Relaxed structures from a DFT study of these cases:
- pseudomorphic Cu on Fe(100)
- Cu (Fm-3m)

They can include metastable forms and reference structures, such as a clean host or a free molecule. Learned potentials proposed many of the starting structures, and made any amorphous part.

Whole layers (CuFe10, net moment 27.2 μB), relaxed in r2SCAN+rVV10 with the first 2 atoms held:
11
Lattice="2.8548 0 0 0 2.8548 0 0 0 34.8" pbc="T T F"
Fe 0 0 2
Fe 1.427 1.427 3.427
Fe 0 0 4.866
Fe 1.427 1.427 6.297
Fe 0 0 7.727
Fe 1.427 1.427 9.148
Fe 0 0 10.578
Fe 1.427 1.427 12.014
Fe 0 0 13.434
Fe 1.427 1.427 14.874
Cu 0 0 16.311

Whole layers (CuFe10, net moment 22.6 μB), relaxed in PBEsol with the first 2 atoms held:
11
Lattice="2.7866 0 0 0 2.7866 0 0 0 33.9686" pbc="T T F"
Fe 0 0 1.952
Fe 1.393 1.393 3.346
Fe 0 0 4.761
Fe 1.393 1.393 6.156
Fe 0 0 7.539
Fe 1.393 1.393 8.943
Fe 0 0 10.327
Fe 1.393 1.393 11.727
Fe 0 0 13.12
Fe 1.393 1.393 14.533
Cu 0 0 16.004

Whole layers (CuFe10, net moment 23.3 μB), relaxed in rev-vdW-DF2 with the first 2 atoms held:
11
Lattice="2.8129 0 0 0 2.8129 0 0 0 34.2891" pbc="T T F"
Fe 0 0 1.971
Fe 1.406 1.406 3.377
Fe 0 0 4.814
Fe 1.406 1.406 6.226
Fe 0 0 7.623
Fe 1.407 1.407 9.037
Fe 0 0 10.434
Fe 1.407 1.407 11.849
Fe 0 0 13.26
Fe 1.407 1.407 14.688
Cu 0 0 16.19

Whole layers (CuFe10, net moment 24.6 μB), relaxed in RPBE with the first 2 atoms held:
11
Lattice="2.8608 0 0 0 2.8608 0 0 0 34.8731" pbc="T T F"
Fe 0 0 2.004
Fe 1.43 1.43 3.435
Fe 0 0 4.911
Fe 1.43 1.43 6.359
Fe 0 0 7.793
Fe 1.43 1.43 9.228
Fe 0 0 10.657
Fe 1.43 1.43 12.109
Fe 0 0 13.553
Fe 1.43 1.43 15.016
Cu 0 0 16.547

Whole layers (Cu2Fe10, net moment 27.2 μB), relaxed in r2SCAN+rVV10 with the first 2 atoms held:
12
Lattice="2.8548 0 0 0 2.8548 0 0 0 34.8" pbc="T T F"
Fe 0 0 2
Fe 1.427 1.427 3.427
Fe 0 0 4.866
Fe 1.427 1.427 6.293
Fe 0 0 7.723
Fe 1.427 1.427 9.143
Fe 0 0 10.57
Fe 1.427 1.427 12.001
Fe 0 0 13.434
Fe 1.427 1.427 14.826
Cu 0 0 16.291
Cu 1.427 1.427 17.632

Whole layers (Cu2Fe10, net moment 22.6 μB), relaxed in PBEsol with the first 2 atoms held:
12
Lattice="2.7866 0 0 0 2.7866 0 0 0 33.9686" pbc="T T F"
Fe 0 0 1.952
Fe 1.393 1.393 3.346
Fe 0 0 4.763
Fe 1.393 1.393 6.16
Fe 0 0 7.545
Fe 1.393 1.393 8.946
Fe 0 0 10.333
Fe 1.393 1.393 11.729
Fe 0 0 13.136
Fe 1.393 1.393 14.518
Cu 0 0 16.032
Cu 1.393 1.393 17.455

Whole layers (Cu2Fe10, net moment 23.3 μB), relaxed in rev-vdW-DF2 with the first 2 atoms held:
12
Lattice="2.8129 0 0 0 2.8129 0 0 0 34.2891" pbc="T T F"
Fe 0 0 1.971
Fe 1.406 1.406 3.377
Fe 0 0 4.814
Fe 1.406 1.406 6.227
Fe 0 0 7.624
Fe 1.406 1.406 9.037
Fe 0 0 10.436
Fe 1.406 1.406 11.848
Fe 0 0 13.273
Fe 1.406 1.406 14.673
Cu 0 0 16.217
Cu 1.406 1.406 17.677

Whole layers (Cu2Fe10, net moment 24.8 μB), relaxed in RPBE with the first 2 atoms held:
12
Lattice="2.8608 0 0 0 2.8608 0 0 0 34.8731" pbc="T T F"
Fe 0 0 2.004
Fe 1.43 1.43 3.435
Fe 0 0 4.911
Fe 1.43 1.43 6.359
Fe 0 0 7.794
Fe 1.43 1.43 9.23
Fe 0 0 10.663
Fe 1.43 1.43 12.114
Fe 0 0 13.578
Fe 1.43 1.43 15.016
Cu 0 0 16.591
Cu 1.43 1.43 18.077

Whole layers (Cu3Fe10, net moment 27.2 μB), relaxed in r2SCAN+rVV10 with the first 2 atoms held:
13
Lattice="2.8548 0 0 0 2.8548 0 0 0 34.8" pbc="T T F"
Fe 0 0 2
Fe 1.427 1.427 3.427
Fe 0 0 4.868
Fe 1.427 1.427 6.3
Fe 0 0 7.731
Fe 1.427 1.427 9.154
Fe 0 0 10.583
Fe 1.427 1.427 12.019
Fe 0 0 13.442
Fe 1.427 1.427 14.848
Cu 0 0 16.297
Cu 1.427 1.427 17.711
Cu 0 0 19.062

Whole layers (Cu3Fe10, net moment 22.5 μB), relaxed in PBEsol with the first 2 atoms held:
13
Lattice="2.7866 0 0 0 2.7866 0 0 0 33.9686" pbc="T T F"
Fe 0 0 1.952
Fe 1.393 1.393 3.346
Fe 0 0 4.761
Fe 1.393 1.393 6.159
Fe 0 0 7.541
Fe 1.393 1.393 8.945
Fe 0 0 10.328
Fe 1.393 1.393 11.73
Fe 0 0 13.125
Fe 1.393 1.393 14.52
Cu 0 0 15.999
Cu 1.393 1.393 17.48
Cu 0 0 18.908

Whole layers (Cu3Fe10, net moment 23.2 μB), relaxed in rev-vdW-DF2 with the first 2 atoms held:
13
Lattice="2.8129 0 0 0 2.8129 0 0 0 34.2891" pbc="T T F"
Fe 0 0 1.971
Fe 1.406 1.406 3.377
Fe 0 0 4.813
Fe 1.406 1.406 6.225
Fe 0 0 7.62
Fe 1.406 1.406 9.034
Fe 0 0 10.428
Fe 1.406 1.406 11.845
Fe 0 0 13.258
Fe 1.406 1.406 14.671
Cu 0 0 16.173
Cu 1.406 1.406 17.686
Cu 0 0 19.15

Whole layers (Cu3Fe10, net moment 24.6 μB), relaxed in RPBE with the first 2 atoms held:
13
Lattice="2.8608 0 0 0 2.8608 0 0 0 34.8731" pbc="T T F"
Fe 0 0 2.004
Fe 1.43 1.43 3.435
Fe 0 0 4.911
Fe 1.43 1.43 6.359
Fe 0 0 7.792
Fe 1.43 1.43 9.229
Fe 0 0 10.658
Fe 1.43 1.43 12.112
Fe 0 0 13.564
Fe 1.43 1.43 15.01
Cu 0 0 16.546
Cu 1.43 1.43 18.096
Cu 0 0 19.586

Whole layers (CuFe10, net moment 27.8 μB), relaxed in r2SCAN+rVV10 with the first 2 atoms held:
11
Lattice="2.8548 0 0 0 2.8548 0 0 0 34.8" pbc="T T F"
Fe 0 0 2
Fe 1.427 1.427 3.427
Fe 0 0 4.863
Fe 1.427 1.427 6.294
Fe 0 0 7.718
Fe 1.427 1.427 9.138
Fe 0 0 10.574
Fe 1.427 1.427 12.001
Fe 0 0 13.383
Cu 1.427 1.427 14.825
Fe 0 0 16.268

Whole layers (CuFe10, net moment 23.1 μB), relaxed in PBEsol with the first 2 atoms held:
11
Lattice="2.7866 0 0 0 2.7866 0 0 0 33.9686" pbc="T T F"
Fe 0 0 1.952
Fe 1.393 1.393 3.346
Fe 0 0 4.764
Fe 1.393 1.393 6.151
Fe 0 0 7.539
Fe 1.393 1.393 8.935
Fe 0 0 10.315
Fe 1.393 1.393 11.726
Fe 0 0 13.083
Cu 1.393 1.393 14.583
Fe 0 0 16.072

Whole layers (CuFe10, net moment 23.9 μB), relaxed in rev-vdW-DF2 with the first 2 atoms held:
11
Lattice="2.8129 0 0 0 2.8129 0 0 0 34.2891" pbc="T T F"
Fe 0 0 1.971
Fe 1.406 1.406 3.377
Fe 0 0 4.816
Fe 1.406 1.406 6.22
Fe 0 0 7.622
Fe 1.406 1.406 9.028
Fe 0 0 10.427
Fe 1.406 1.406 11.853
Fe 0 0 13.233
Cu 1.406 1.406 14.756
Fe 0 0 16.274

Whole layers (CuFe10, net moment 25.5 μB), relaxed in RPBE with the first 2 atoms held:
11
Lattice="2.8608 0 0 0 2.8608 0 0 0 34.8731" pbc="T T F"
Fe 0 0 2.004
Fe 1.43 1.43 3.435
Fe 0 0 4.911
Fe 1.43 1.43 6.359
Fe 0 0 7.796
Fe 1.43 1.43 9.232
Fe 0 0 10.679
Fe 1.43 1.43 12.137
Fe 0 0 13.563
Cu 1.43 1.43 15.121
Fe 0 0 16.693
